Relaxed structures: Fm-3m PrH2(111) on P63/mcm Zr5Al3C(10-10)

11 cells of PrH2(111) on 3 of Zr5Al3C(10-10), with [2-31] along [1-213]; the film is strained by −1.0% and −3.5% in the plane and +1.2% along its normal. The learned potential PET-MAD placed the film on the substrate, for up to three pairs of terminations. DFT then relaxed up to 6 Å on each side of the interface, with the rest of the substrate held and the rest of the film rigid, and the same atoms of each slab alone.

The interface (36 Al, 12 C, 88 H, 44 Pr and 60 Zr atoms), relaxed in r2SCAN+rVV10:
240
Lattice="5.6168 8.2969 0 -11.2337 8.2969 0 0 0 40.32" pbc="T T F"
Al 1.403 2.499 6.958
Al -7.023 5.797 6.964
Al -1.407 5.797 6.964
Al -4.214 10.796 6.958
Al 1.403 10.796 6.958
Al -7.023 14.094 6.964
Zr -11.227 8.296 7.46
Zr -8.427 8.298 7.456
Zr -5.61 8.296 7.46
Zr -2.811 8.298 7.456
Zr 0.007 8.296 7.46
Zr 2.806 8.298 7.456
Zr -1.401 3.215 8.28
Zr -4.207 5.079 8.28
Zr 1.41 5.079 8.28
Zr -7.018 11.512 8.28
Zr -1.401 11.512 8.28
Zr -4.207 13.376 8.28
Zr 1.406 2.278 9.829
Zr -7.017 6.014 9.83
Zr -1.4 6.014 9.83
Al -9.827 7.496 9.824
Al -4.21 7.496 9.824
Al 1.407 7.496 9.824
Al -7.022 9.095 9.82
Al -1.405 9.095 9.82
Al 4.211 9.095 9.82
Zr -4.21 10.575 9.829
Zr 1.406 10.575 9.829
Zr -7.017 14.31 9.83
C -2.807 4.147 9.86
C 0.001 4.146 9.862
C -8.424 12.444 9.86
C -5.616 12.443 9.862
C -2.807 12.443 9.86
C 0.001 12.443 9.862
Zr -1.403 3.213 11.454
Zr -4.21 5.08 11.454
Zr 1.407 5.08 11.454
Zr -7.02 11.51 11.454
Zr -1.403 11.51 11.454
Zr -4.21 13.377 11.454
Zr 0 0 12.223
Zr -8.425 8.297 12.223
Zr -5.617 8.297 12.223
Zr -2.808 8.297 12.223
Zr 0 8.297 12.223
Zr 2.808 8.297 12.223
Al 1.404 2.486 12.706
Al -7.021 5.811 12.706
Al -1.404 5.811 12.706
Al -4.213 10.783 12.706
Al 1.404 10.783 12.706
Al -7.021 14.107 12.706
Al -1.404 1.662 14.134
Al -4.213 6.635 14.134
Al 1.404 6.635 14.134
Al -7.021 9.959 14.134
Al -1.404 9.959 14.134
Al -4.213 14.932 14.134
Zr -5.617 4.148 14.618
Zr -2.808 4.148 14.618
Zr 0 4.148 14.618
Zr 2.808 4.148 14.618
Zr -5.617 12.445 14.618
Zr -2.808 12.445 14.618
Zr -7.032 7.349 15.373
Zr -1.409 7.374 15.391
Zr -9.842 9.23 15.405
Zr -4.213 9.241 15.385
Zr 1.412 9.226 15.43
Zr 4.202 7.365 15.452
C 0.001 0.006 17.044
Zr -1.401 1.881 17.038
Al 1.5 3.326 17.02
Al -4.19 3.354 17.04
Al -1.53 4.975 16.992
Zr -4.236 6.428 16.996
Zr 1.395 6.447 17.031
C -8.438 8.268 16.981
C -5.624 8.28 16.967
C -2.815 8.302 16.997
C -0.004 8.304 17.037
Zr -7.016 10.139 17
Zr -1.402 10.165 17.013
Al -1.438 13.198 17.027
Zr -4.232 14.726 17.007
C 2.82 8.327 17.097
Al -4.197 11.693 17.087
Al -7.005 13.223 17.113
Zr -7.029 7.292 18.497
Zr -4.216 9.257 18.505
Zr -1.451 7.36 18.559
Zr -9.787 9.227 18.587
Zr 1.351 9.258 18.628
Zr 4.248 7.396 18.665
Zr -0.019 4.338 19.214
Zr -5.546 4.142 19.434
Zr -2.785 4.132 19.499
Zr 2.728 4.066 19.583
Zr -5.649 12.284 19.605
Zr -2.679 12.5 19.595
Al -6.985 9.775 19.822
Al -4.357 6.745 19.92
Al 1.458 6.717 19.907
Al -1.437 9.906 19.948
Al -4.257 14.876 19.877
Al -1.092 1.75 19.957
H -1.432 5.037 20.945
H -4.219 3.651 21.189
H -5.38 11.336 21.524
H 2.441 4.146 21.649
H -2.273 13.096 21.57
H -4.671 7.181 21.712
H -0.816 1.836 21.811
H -1.656 9.526 21.761
Pr -3.952 9.359 22.142
Pr -7.012 7.012 22.181
Pr -0.339 7.702 22.346
Pr -10.515 8.522 22.362
Pr 2.595 9.935 22.394
Pr 0.146 3.902 22.458
Pr 3.278 6.228 22.458
Pr -3.389 5.463 22.578
Pr -7.458 10.83 22.631
Pr -0.838 11.532 22.59
Pr -4.407 13.105 22.648
H -8.312 8.737 22.947
H 1.809 7.929 23.127
H -2.578 7.581 23.177
H 4.102 8.368 23.224
H -6.011 9 23.194
H -5.777 14.884 23.245
H 1.508 2.265 23.312
H -2.066 3.638 23.274
H -5.624 5.345 23.263
H 1.013 5.882 23.251
H -9.05 6.769 23.284
H 0.402 9.722 23.262
H -3.05 11.251 23.296
H -6.642 12.808 23.4
H -6.948 7.037 24.732
H -3.885 9.258 24.718
H 0.145 3.942 24.816
H 3.228 6.264 24.841
H -0.326 7.765 24.763
H -10.52 8.527 24.795
H 2.729 9.985 24.794
H -3.425 5.522 24.904
H -0.88 11.524 24.932
H -7.484 10.75 24.97
H -4.44 13.055 24.98
Pr 1.522 2.257 25.735
Pr -2.063 3.732 25.671
Pr -5.636 5.272 25.686
Pr 1 5.979 25.654
Pr -9.122 6.781 25.701
Pr -2.518 7.544 25.651
Pr 4.126 8.292 25.696
Pr -6.052 9.022 25.67
Pr 0.524 9.798 25.697
Pr -3.087 11.279 25.702
Pr -6.653 12.8 25.753
H -0.68 2.017 26.537
H -1.189 5.78 26.536
H -4.709 7.285 26.525
H 1.9 8.027 26.507
H -8.281 8.817 26.524
H -1.671 9.56 26.533
H -5.74 14.851 26.533
H -4.261 3.535 26.556
H 2.375 4.287 26.558
H -5.277 11.062 26.562
H -2.208 13.322 26.551
H -2.025 3.772 28.024
H -5.599 5.28 28.024
H 1.039 6.035 28.024
H -9.173 6.789 28.024
H -2.535 7.543 28.024
H 4.103 8.297 28.024
H -6.109 9.052 28.024
H 0.529 9.806 28.024
H -9.684 10.56 28.024
H -3.046 11.315 28.024
H -6.62 12.823 28.024
Pr -0.651 2.033 28.931
Pr -4.225 3.542 28.931
Pr 2.413 4.296 28.931
Pr -1.161 5.805 28.931
Pr -4.736 7.313 28.931
Pr 1.902 8.067 28.931
Pr -8.31 8.822 28.931
Pr -1.672 9.576 28.931
Pr -5.246 11.084 28.931
Pr -2.183 13.347 28.931
Pr -5.757 14.856 28.931
H 0.207 4.065 29.864
H -3.367 5.574 29.864
H 3.271 6.328 29.864
H -6.941 7.082 29.864
H -0.303 7.836 29.864
H -10.516 8.591 29.864
H -3.878 9.345 29.864
H 2.76 10.099 29.864
H -7.452 10.854 29.864
H -0.814 11.608 29.864
H -4.388 13.116 29.864
H -0.657 2.042 31.357
H -4.231 3.55 31.357
H 2.407 4.304 31.357
H -1.168 5.813 31.357
H -4.742 7.321 31.357
H 1.896 8.076 31.357
H -8.316 8.83 31.357
H -1.678 9.584 31.357
H -5.253 11.093 31.357
H -2.189 13.355 31.357
H -5.763 14.864 31.357
Pr 0.209 4.072 32.194
Pr -3.365 5.581 32.194
Pr 3.273 6.335 32.194
Pr -6.94 7.089 32.194
Pr -0.301 7.844 32.194
Pr -10.514 8.598 32.194
Pr -3.876 9.352 32.194
Pr 2.762 10.106 32.194
Pr -7.45 10.861 32.194
Pr -0.812 11.615 32.194
Pr -4.386 13.123 32.194
H 1.579 2.336 33.202
H -1.995 3.845 33.202
H -5.57 5.353 33.202
H 1.068 6.107 33.202
H -9.144 6.862 33.202
H -2.506 7.616 33.202
H 4.132 8.37 33.202
H -6.08 9.125 33.202
H 0.558 9.879 33.202
H -3.017 11.387 33.202
H -6.591 12.896 33.202

The strained slab of Fm-3m PrH2(111) alone (88 H and 44 Pr atoms), relaxed in r2SCAN+rVV10:
132
Lattice="5.6168 8.2969 0 -11.2337 8.2969 0 0 0 25.6" pbc="T T F"
H -0.706 1.936 7.054
H -4.281 3.445 7.054
H 2.358 4.199 7.054
H -1.217 5.707 7.054
H -4.791 7.216 7.054
H 1.847 7.97 7.054
H -8.366 8.725 7.054
H -1.727 9.479 7.054
H -5.302 10.987 7.054
H -2.238 13.25 7.054
H -5.812 14.759 7.054
Pr 0.153 3.964 8.042
Pr -3.422 5.473 8.042
Pr 3.216 6.227 8.042
Pr -6.996 6.981 8.042
Pr -0.358 7.736 8.042
Pr -10.571 8.49 8.042
Pr -3.932 9.244 8.042
Pr 2.706 9.999 8.042
Pr -7.507 10.753 8.042
Pr -0.869 11.507 8.042
Pr -4.443 13.016 8.042
H -2.05 3.734 8.792
H -5.624 5.243 8.792
H 1.014 5.997 8.792
H -2.56 7.505 8.792
H 4.078 8.26 8.792
H -6.135 9.014 8.792
H 0.503 9.768 8.792
H -9.709 10.523 8.792
H -3.071 11.277 8.792
H -6.645 12.785 8.792
H -3.582 15.048 8.792
H 0.158 3.975 10.336
H -3.416 5.484 10.336
H 3.222 6.238 10.336
H -6.991 6.992 10.336
H -0.352 7.747 10.336
H -10.565 8.501 10.336
H -3.927 9.255 10.336
H 2.711 10.009 10.336
H -7.501 10.764 10.336
H -0.863 11.518 10.336
H -4.437 13.027 10.336
Pr -2.045 3.742 11.205
Pr -5.619 5.25 11.205
Pr 1.019 6.005 11.205
Pr -2.555 7.513 11.205
Pr 4.083 8.267 11.205
Pr -6.13 9.022 11.205
Pr 0.508 9.776 11.205
Pr -9.704 10.53 11.205
Pr -3.066 11.284 11.205
Pr -6.641 12.793 11.205
Pr -3.577 15.056 11.205
H -0.676 2.003 12.066
H -4.25 3.512 12.066
H 2.388 4.266 12.066
H -1.186 5.775 12.066
H -4.761 7.283 12.066
H 1.877 8.037 12.066
H -8.335 8.792 12.066
H -1.697 9.546 12.066
H -5.271 11.055 12.066
H -2.208 13.317 12.066
H -5.782 14.826 12.066
H -2.04 3.753 13.554
H -5.615 5.261 13.554
H 1.023 6.016 13.554
H -2.551 7.524 13.554
H 4.087 8.278 13.554
H -6.125 9.033 13.554
H 0.513 9.787 13.554
H -9.7 10.541 13.554
H -3.061 11.296 13.554
H -6.636 12.804 13.554
H -3.572 15.067 13.554
Pr -0.667 2.014 14.462
Pr -4.241 3.523 14.462
Pr 2.397 4.277 14.462
Pr -1.177 5.786 14.462
Pr -4.752 7.294 14.462
Pr 1.886 8.048 14.462
Pr -8.326 8.803 14.462
Pr -1.688 9.557 14.462
Pr -5.262 11.065 14.462
Pr -2.198 13.328 14.462
Pr -5.773 14.837 14.462
H 0.191 4.046 15.394
H -3.383 5.555 15.394
H 3.255 6.309 15.394
H -6.957 7.063 15.394
H -0.319 7.817 15.394
H -10.531 8.572 15.394
H -3.894 9.326 15.394
H 2.745 10.08 15.394
H -7.468 10.835 15.394
H -0.83 11.589 15.394
H -4.404 13.097 15.394
H -0.673 2.023 16.888
H -4.247 3.531 16.888
H 2.391 4.285 16.888
H -1.183 5.794 16.888
H -4.758 7.302 16.888
H 1.88 8.057 16.888
H -8.332 8.811 16.888
H -1.694 9.565 16.888
H -5.268 11.074 16.888
H -2.205 13.336 16.888
H -5.779 14.845 16.888
Pr 0.193 4.053 17.725
Pr -3.381 5.562 17.725
Pr 3.257 6.316 17.725
Pr -6.955 7.07 17.725
Pr -0.317 7.825 17.725
Pr -10.53 8.579 17.725
Pr -3.892 9.333 17.725
Pr 2.746 10.088 17.725
Pr -7.466 10.842 17.725
Pr -0.828 11.596 17.725
Pr -4.402 13.104 17.725
H 1.563 2.317 18.733
H -2.011 3.826 18.733
H -5.586 5.334 18.733
H 1.052 6.088 18.733
H -9.16 6.843 18.733
H -2.522 7.597 18.733
H 4.116 8.351 18.733
H -6.096 9.106 18.733
H 0.542 9.86 18.733
H -3.033 11.368 18.733
H -6.607 12.877 18.733
